Relaxed surfaces of TaW (Cmmm)

Miller indices refer to the conventional cell with roughly a = 3.2 Å, b = 4.6 Å, c = 4.5 Å. A slab's termination, or an adsorbate's site, needn't be the most stable one. Unless it was free, the lattice is the bulk crystal's, which may come from another functional.

A (010) slab with N added as an adsorbate (NTa16W16), relaxed in RPBE with the first 16 atoms held:
33
Lattice="6.5102 4.5678 0 -6.5102 4.5678 0 0 0 21.8722" pbc="T T F"
Ta 0 0 6.185
Ta -3.255 4.568 6.185
Ta 0 4.568 6.185
Ta 3.255 4.568 6.185
W -1.628 2.284 6.365
W 1.628 2.284 6.365
W -1.628 6.852 6.365
W 1.628 6.852 6.365
W -3.255 2.284 8.527
W 0 2.284 8.527
W 3.255 2.284 8.527
Ta -4.883 4.568 8.508
Ta -1.628 4.568 8.508
Ta 1.628 4.568 8.508
Ta 4.883 4.568 8.508
W 0 6.852 8.527
W -1.659 2.284 10.815
W 1.628 2.284 10.815
W -1.596 6.852 10.815
Ta 0.001 0.015 10.876
Ta -3.256 4.583 10.876
Ta 0.001 4.553 10.876
Ta 3.254 4.553 10.876
W 1.628 6.852 10.87
W -3.248 2.284 13.016
W -0.034 2.284 13.041
W -3.221 6.852 13.041
W -0.007 6.852 13.016
Ta -4.883 4.546 13.241
Ta -1.628 4.568 13.196
Ta 1.628 4.59 13.241
Ta 4.883 4.568 13.196
N 1.628 2.284 14.089

A (010) slab with N added as an adsorbate (NTa16W16), relaxed in RPBE with the first 16 atoms held:
33
Lattice="6.5102 4.5678 0 -6.5102 4.5678 0 0 0 21.8722" pbc="T T F"
Ta 0 0 6.185
Ta -3.255 4.568 6.185
Ta 0 4.568 6.185
Ta 3.255 4.568 6.185
W -1.628 2.284 6.365
W 1.628 2.284 6.365
W -1.628 6.852 6.365
W 1.628 6.852 6.365
W -3.255 2.284 8.527
W 0 2.284 8.527
W 3.255 2.284 8.527
Ta -4.883 4.568 8.508
Ta -1.628 4.568 8.508
Ta 1.628 4.568 8.508
Ta 4.883 4.568 8.508
W 0 6.852 8.527
Ta 0 0.018 10.866
W -1.627 2.295 10.853
W 1.627 2.295 10.853
Ta -3.255 4.576 10.85
Ta 0 4.562 10.871
Ta 3.255 4.576 10.85
W -1.631 6.857 10.852
W 1.631 6.857 10.852
W -3.22 2.292 12.997
W 3.219 2.292 12.998
W 0 6.811 12.972
W 0 2.425 13.115
Ta -1.665 4.622 13.192
Ta 1.665 4.622 13.193
Ta -4.906 4.592 13.252
Ta 4.905 4.592 13.252
N -0.001 0.791 14.238

A (010) slab with O added as an adsorbate (OTa16W16), relaxed in RPBE with the first 16 atoms held:
33
Lattice="6.5102 4.5678 0 -6.5102 4.5678 0 0 0 21.8722" pbc="T T F"
Ta 0 0 6.185
Ta -3.255 4.568 6.185
Ta 0 4.568 6.185
Ta 3.255 4.568 6.185
W -1.628 2.284 6.365
W 1.628 2.284 6.365
W -1.628 6.852 6.365
W 1.628 6.852 6.365
W -3.255 2.284 8.527
W 0 2.284 8.527
W 3.255 2.284 8.527
Ta -4.883 4.568 8.508
Ta -1.628 4.568 8.508
Ta 1.628 4.568 8.508
Ta 4.883 4.568 8.508
W 0 6.852 8.527
W -1.629 2.288 10.844
W 1.629 2.288 10.844
W -1.632 6.853 10.848
W 1.632 6.853 10.848
Ta 0 0.011 10.875
Ta -3.252 4.568 10.857
Ta 0 4.563 10.86
Ta 3.252 4.568 10.857
W -3.244 2.286 12.997
W 0 2.349 13.048
W 3.244 2.286 12.997
W 0 6.788 12.968
Ta -4.912 4.591 13.238
Ta -1.643 4.561 13.179
Ta 1.643 4.561 13.179
Ta 4.912 4.591 13.238
O 0 0.687 14.372

A (010) slab with O added as an adsorbate (OTa16W16), relaxed in RPBE with the first 16 atoms held:
33
Lattice="6.5102 4.5678 0 -6.5102 4.5678 0 0 0 21.8722" pbc="T T F"
Ta 0 0 6.185
Ta -3.255 4.568 6.185
Ta 0 4.568 6.185
Ta 3.255 4.568 6.185
W -1.628 2.284 6.365
W 1.628 2.284 6.365
W -1.628 6.852 6.365
W 1.628 6.852 6.365
W -3.255 2.284 8.527
W 0 2.284 8.527
W 3.255 2.284 8.527
Ta -4.883 4.568 8.508
Ta -1.628 4.568 8.508
Ta 1.628 4.568 8.508
Ta 4.883 4.568 8.508
W 0 6.852 8.527
Ta -3.233 4.568 10.847
Ta 3.233 4.568 10.847
Ta 0 0 10.867
W -1.628 2.282 10.852
W 1.628 2.282 10.852
Ta 0 4.568 10.865
W -1.628 6.854 10.852
W 1.628 6.854 10.852
W -3.255 2.284 13.005
W 0 2.323 13.032
W 3.255 2.284 13.005
W 0 6.813 13.032
Ta -4.875 4.568 13.214
Ta -1.617 4.568 13.183
Ta 1.617 4.568 13.183
Ta 4.875 4.568 13.214
O 0 0 14.401
